Relaxed structures from a DFT study of a Ga dangling bond (backed by two As and one O) near the interface of Al2O3 on cation-terminated In0.5Ga0.5As(001)

They can include metastable forms and reference structures, such as a clean host or a free molecule. Learned potentials proposed many of the starting structures, and made any amorphous part.

A reaction's end (Al58As48Ga28H2In28O98, charge +1, net moment 1 μB), relaxed in HSE06:
262
Lattice="11.849 0 0 0 11.7451 0 0.4268 0.5867 31.418" pbc="T T T"
In 6.512 5.636 0.029
In 0.483 0.113 0.066
Ga 9.088 3.142 0.09
O 7.876 10.595 0.126
Ga 2.661 3.31 0.233
In 11.429 6.605 0.278
In 6.146 0.055 0.465
Ga 2.914 9.17 0.84
Ga 8.971 9.272 0.837
As 4.4 4.724 1.519
As 7.655 1.808 1.659
As 10.267 4.706 1.659
As 7.538 7.46 1.749
As 1.69 1.667 1.825
As 1.552 7.469 1.823
As 10.56 10.769 1.875
As 4.438 10.617 2.006
In 0.055 3.211 3.114
In 5.938 3.257 3.079
Ga 9.033 0.359 3.213
Ga 3.115 6.076 3.175
Ga 8.896 6.067 3.241
In 6.008 8.952 3.282
In 0.09 9.109 3.309
Ga 3.02 0.338 3.388
As 1.7 4.624 4.621
As 7.648 10.527 4.616
As 4.479 1.787 4.714
As 10.327 1.825 4.706
As 7.532 4.618 4.691
As 4.351 7.576 4.727
As 10.316 7.561 4.671
As 1.694 10.536 4.787
In 6.051 0.228 6.117
In 11.896 0.294 6.149
Ga 3.05 3.205 6.144
In 0.112 6.109 6.099
Ga 8.971 9.06 6.12
Ga 8.937 3.212 6.172
In 5.987 6.12 6.16
Ga 3.038 9.062 6.215
As 1.673 1.739 7.613
As 7.604 1.705 7.631
As 4.401 4.655 7.636
As 10.348 4.667 7.603
As 1.663 7.572 7.634
As 7.592 7.611 7.607
As 4.438 10.538 7.623
As 10.324 10.526 7.606
Ga 8.983 6.14 9.043
Ga 8.968 0.234 9.083
Ga 3.039 0.257 9.052
In 6.007 3.183 9.079
In 11.922 3.191 9.087
Ga 3.039 6.114 9.086
In 11.901 9.046 9.07
In 5.999 9.056 9.097
As 4.397 1.721 10.532
As 7.625 4.675 10.521
As 1.665 10.516 10.514
As 10.348 1.693 10.561
As 1.655 4.679 10.564
As 4.421 7.551 10.564
As 10.333 7.565 10.564
As 7.597 10.518 10.564
In 6 0.271 11.989
Ga 3.039 3.204 11.973
Ga 8.985 3.206 11.974
In 6.063 6.121 12.035
Ga 3.004 9.021 11.954
Ga 8.939 9.009 12.002
In 11.934 11.949 12.022
In 11.931 6.128 12.069
As 1.697 1.719 13.436
As 7.563 1.807 13.43
As 4.401 10.463 13.369
As 4.441 4.639 13.461
As 10.358 4.611 13.532
As 10.297 10.462 13.46
As 1.65 7.64 13.55
As 7.631 7.567 13.575
Ga 3.084 11.947 14.784
Ga 8.888 12 14.777
Ga 3.119 6.147 14.881
In 5.975 9.105 14.926
In 11.981 3.133 14.973
In 5.979 3.192 15.01
Ga 9 6.04 15.033
In 11.749 8.964 15.038
As 1.537 10.666 16.232
As 4.553 1.413 16.333
As 10.21 1.686 16.306
As 1.909 4.534 16.32
As 7.485 10.72 16.316
As 4.445 7.588 16.443
As 7.628 4.587 16.553
As 10.381 7.385 16.666
H 10.961 0.652 17.111
Ga 2.797 9.038 17.525
Ga 8.797 9.102 17.555
Ga 3.163 2.836 17.662
In 6.394 6.491 17.81
In 0.585 5.974 17.95
Ga 8.825 2.832 18.081
O 1.473 7.879 18.23
In 6.106 0.357 18.289
O 7.398 8.177 18.429
O 1.702 2.081 18.636
In 1.308 11.753 18.598
O 7.851 1.445 18.95
O 4.396 3.355 18.954
O 2.861 10.236 19.031
O 8.768 10.179 19.163
O 3.429 6.048 19.523
O 4.352 0.743 19.623
O 0.708 4.717 19.696
O 5.763 10.282 19.696
Al 4.627 4.859 19.803
O 6.113 5.856 19.802
Al 0.962 8.406 19.791
Al 7.249 9.324 19.787
O 11.335 9.312 19.855
Al 1.179 3.027 20.045
O 11.772 11.732 20.102
Al 10.196 10.721 20.174
Al 4.104 10.826 20.186
Al 4.428 2.285 20.604
O 11.891 7.124 20.663
Al 8.051 1.494 20.77
O 11.509 2.562 20.794
O 6.321 2.232 20.915
O 2.35 8.379 20.891
Al 3.176 6.852 21.004
O 9.638 0.554 21.108
O 2.626 3.01 21.071
Al 0.507 5.565 21.233
O 7.218 8.251 21.226
O 4.804 4.05 21.388
Al 6.246 6.734 21.372
O 8.618 3.146 21.451
Al 10.917 8.468 21.486
O 9.55 9.701 21.538
Al 11.475 0.919 21.703
O 3.258 10.662 21.815
Al 10.339 3.335 21.922
Al 6.757 3.718 21.917
O 7.397 11.948 21.927
O 2.166 5.697 21.959
O 4.609 6.969 21.998
O 4.352 1.237 22.191
O 10.977 4.98 22.188
O 1.317 0.981 22.41
Al 3.103 4.129 22.439
O 6.98 5.467 22.366
Al 2.2 9.302 22.433
O 9.855 7.46 22.506
O 0.375 9.15 22.514
Al 6.039 1.118 22.624
Al 8.442 8.624 22.569
Al 9.032 11.482 22.813
Al 2.927 12.139 22.857
O 10.908 11.498 23.075
O 11.061 2.349 23.213
O 6.592 2.72 23.358
Al 10.302 6.074 23.49
O 1.636 3.803 23.602
O 2.897 8.129 23.598
O 4.188 4.796 23.698
O 8.538 10.007 23.745
Al 1.114 2.109 23.813
Al 3.833 6.598 23.824
O 8.889 1.192 23.93
O 7.595 7.721 23.878
Al 11.875 10.298 23.853
Al 7.313 6.011 24.058
O 1.858 10.381 24.057
O 8.987 5.208 24.238
O 6.218 0.487 24.382
O 2.844 1.34 24.378
O 11.779 6.402 24.422
Al 7.392 1.791 24.601
Al 1.211 5.155 24.734
O 5.294 6.834 24.765
Al 10.35 1.699 24.893
Al 2.437 9.003 25.074
O 12.129 1.492 25.229
O 2.657 5.986 25.247
Al 8.184 8.964 25.154
O 11.061 9.59 25.235
Al 5.069 4.705 25.252
O 6.833 4.812 25.251
O 6.374 9.576 25.434
O 9.502 7.596 25.562
Al 8.575 4.165 25.716
Al 11.43 7.809 25.71
O 10.279 3.388 25.766
Al 3.732 1.512 25.909
Al 5.422 8.185 25.926
Al 6.111 11.262 25.87
O 4.653 3.077 25.969
O 7.879 2.543 26.056
O 1.278 8.346 26.189
O 3.752 8.794 26.196
O 9.78 0.526 26.27
O 1.064 4.343 26.305
O 4.611 11.852 26.549
O 8.629 9.726 26.724
Al 10.315 10.537 26.708
Al 0.768 1.085 26.843
O 4.554 5.396 26.912
Al 2.649 5.14 27.026
O 11.174 6.598 27.047
O 2.421 1.523 27.132
Al 11.448 3.696 27.087
Al 9.409 6.678 27.064
O 6.617 7.493 27.089
O 12.122 11.211 27.056
O 6.979 12.088 27.215
O 8.76 5.067 27.256
Al 8.495 1.308 27.373
Al 2.631 8.135 27.581
Al 4.877 3.703 27.737
O 11.572 2.1 27.865
O 1.95 6.494 27.975
Al 5.632 6.359 28.13
Al 7.671 8.855 28.059
O 3.127 3.846 28.209
O 10.864 9.474 28.208
Al 12.143 6.233 28.446
O 4.205 7.604 28.373
Al 5.447 12.162 28.365
O 4.933 2.135 28.47
O 8.807 2.696 28.528
O 6.292 4.644 28.464
O 8.9 7.483 28.479
O 6.111 9.72 28.469
Al 0.399 10.445 28.609
Al 8.03 4.245 28.722
O 11.781 4.522 28.68
O 1.997 9.566 28.663
Al 3.104 1.991 28.768
O 9.262 12.082 28.824
O 3.748 11.937 29.148
Al 10.599 1.423 29.229
Al 5.218 8.582 29.429
Al 10.034 8.496 29.462
O 8.49 9.53 29.523
O 11.477 7.209 29.681
Al 3.057 10.504 29.749
O 11.783 11.793 29.713
O 6.184 7.119 29.758
Al 8.091 11.182 29.781
O 6.543 12.064 29.837
O 1.731 2.152 29.914
Al 0.646 3.553 30.019
O 8.318 4.761 30.443
O 10.895 2.699 30.556
O 4.19 9.393 30.571
H 4.132 3.252 30.676
O 1.495 4.657 31.072
O 10.465 8.799 31.191
O 2.158 10.793 31.229
